Relaxed surfaces of AgMgGaSe3 (Cm)

Miller indices refer to the conventional cell with roughly a = 13.9 Å, b = 4.2 Å, c = 6.0 Å, beta = 115.4°. A slab's termination, or an adsorbate's site, needn't be the most stable one. Unless it was free, the lattice is the bulk crystal's, which may come from another functional.

A (010) slab (6 Ag, 6 Ga, 6 Mg and 18 Se atoms), relaxed in r2SCAN+rVV10:
36
Lattice="6.0127 0 0 0.0819 12.3496 0 0 0 24.5276" pbc="T T F"
Se 1.274 6.209 6.681
Se 1.538 10.058 6.978
Se 1.712 2.094 7.236
Mg 0.328 4.112 7.721
Ga 0.486 8.13 7.707
Ag 0.531 12.268 7.918
Ag 2.711 6.181 8.89
Mg 3.026 10.229 9.029
Ga 3.035 2.037 9.185
Se 4.269 0.014 9.26
Se 4.379 4.068 9.309
Se 4.662 8.142 9.273
Se 1.506 10.089 11.117
Se 1.419 6.179 11.202
Ag 0.105 12.341 11.209
Se 1.628 2.104 11.268
Ga 0.1 8.145 11.302
Mg 5.943 4.106 11.36
Ga 3.065 1.971 13.226
Mg 2.977 10.281 13.168
Se 4.385 0.004 13.325
Ag 3.071 6.166 13.318
Se 4.675 8.279 13.26
Se 4.471 3.914 13.411
Se 1.414 10.243 15.219
Se 1.615 1.968 15.254
Se 1.304 6.189 15.268
Ga 0.07 8.212 15.342
Mg 5.991 4.055 15.499
Ag 5.677 0.007 15.638
Ag 3.496 6.094 16.61
Ga 3.452 1.956 16.82
Mg 3.375 10.287 16.806
Se 4.759 8.269 17.292
Se 4.504 3.883 17.55
Se 4.24 0.034 17.846

A (112) slab (5 Ag, 5 Ga, 5 Mg and 15 Se atoms), relaxed in r2SCAN+rVV10 with the first 6 atoms held:
30
Lattice="7.1432 0 0 0.1987 10.0875 0 0 0 22.9916" pbc="T T F"
Se 3.598 2.345 11.391
Mg 1.209 6.48 11.447
Se 1.174 9.019 11.375
Ga 5.835 3.044 11.525
Ag 3.697 9.805 11.53
Se 5.941 5.527 11.617
Se 6.227 5.752 6.748
Se 3.282 2.365 7.045
Se 1.127 9.126 7.452
Ag 5.47 3.494 7.778
Mg 3.285 0.069 7.881
Ga 0.805 6.757 7.855
Ag 5.193 6.212 9.104
Mg 2.408 3.195 9.218
Se 2.415 5.789 9.291
Se 4.997 8.898 9.423
Se 7.074 2.283 9.541
Ga 7.131 9.914 9.466
Se 2.449 5.493 13.442
Se 7.043 2.244 13.457
Mg 7.21 9.782 13.558
Ga 4.666 6.267 13.677
Se 4.807 8.771 13.671
Ag 2.557 2.82 13.782
Ag 0.813 6.671 15.027
Mg 5.444 3.201 15.131
Ga 3.289 9.928 15.107
Se 5.67 5.631 15.709
Se 1.218 9.124 15.735
Se 3.496 1.919 16.057

A (51-2) slab (5 Ag, 5 Ga, 5 Mg and 15 Se atoms), relaxed in r2SCAN+rVV10 with the first 6 atoms held:
30
Lattice="7.1775 0 0 -0.2664 10.0859 0 0 0 22.9135" pbc="T T F"
Se 1.01 5.886 11.355
Ag 1.178 3.261 11.464
Mg 5.78 6.658 11.46
Se 5.609 9.191 11.499
Se 3.644 2.346 11.554
Ga 3.336 9.945 11.558
Se 5.712 9.356 6.627
Se 3.386 2.586 7.314
Se 1.189 5.896 7.451
Mg 3.909 0.066 7.648
Ag 6.02 7.131 7.794
Ga 1.413 3.614 8.078
Ag 6.534 9.714 9.036
Se 7.082 2.356 9.299
Mg 4.737 3.343 9.346
Se 4.465 5.86 9.475
Ga 2.215 6.721 9.478
Se 2.136 9.185 9.515
Se 2.14 9.171 13.447
Se 7.028 2.366 13.56
Ga 4.762 3.14 13.642
Se 4.681 5.643 13.597
Mg 6.884 9.895 13.616
Ag 2 6.511 13.719
Ag 4.129 0.046 15.12
Mg 1.486 3.513 15.063
Ga 6.269 6.657 15.097
Se 3.729 2.571 15.673
Se 5.984 8.858 15.781
Se 1.005 5.76 16.041

A (31-1) slab (5 Ag, 5 Ga, 5 Mg and 15 Se atoms), relaxed in r2SCAN+rVV10 with the first 10 atoms held:
30
Lattice="7.1775 0 0 -1.4096 7.1117 0 0 0 28.3554" pbc="T T F"
Se 4.492 7.093 11.99
Mg 3.494 0.688 12.316
Se 3.323 3.1 13.093
Ga 1.049 3.803 13.37
Se 1.092 6.183 14.092
Ag -1.375 7.084 14.274
Se -0.133 2.515 14.937
Mg 4.637 3.222 15.262
Se 4.466 5.634 16.04
Ga 2.193 6.338 16.316
Se -0.603 4.986 7.191
Ga 4.805 6.041 8.123
Se 6.125 1.321 8.236
Se 3.078 4.592 8.795
Ag 3.858 2.155 9.068
Mg 0.71 5.326 9.263
Se 2.125 0.589 10.222
Ga -0.133 1.402 10.457
Ag 4.424 4.567 11.062
Se -0.147 3.75 11.232
Ag 1.231 2.531 17.133
Se 3.736 1.58 17.191
Se 1.068 5.141 18.055
Mg 5.653 5.579 18.255
Se -0.052 0.963 18.867
Mg 2.345 0.429 19.243
Ga 5.059 1.882 19.611
Ag 2.984 5.392 20.004
Se 5.163 4.126 20.251
Se 3.881 0.569 21.162
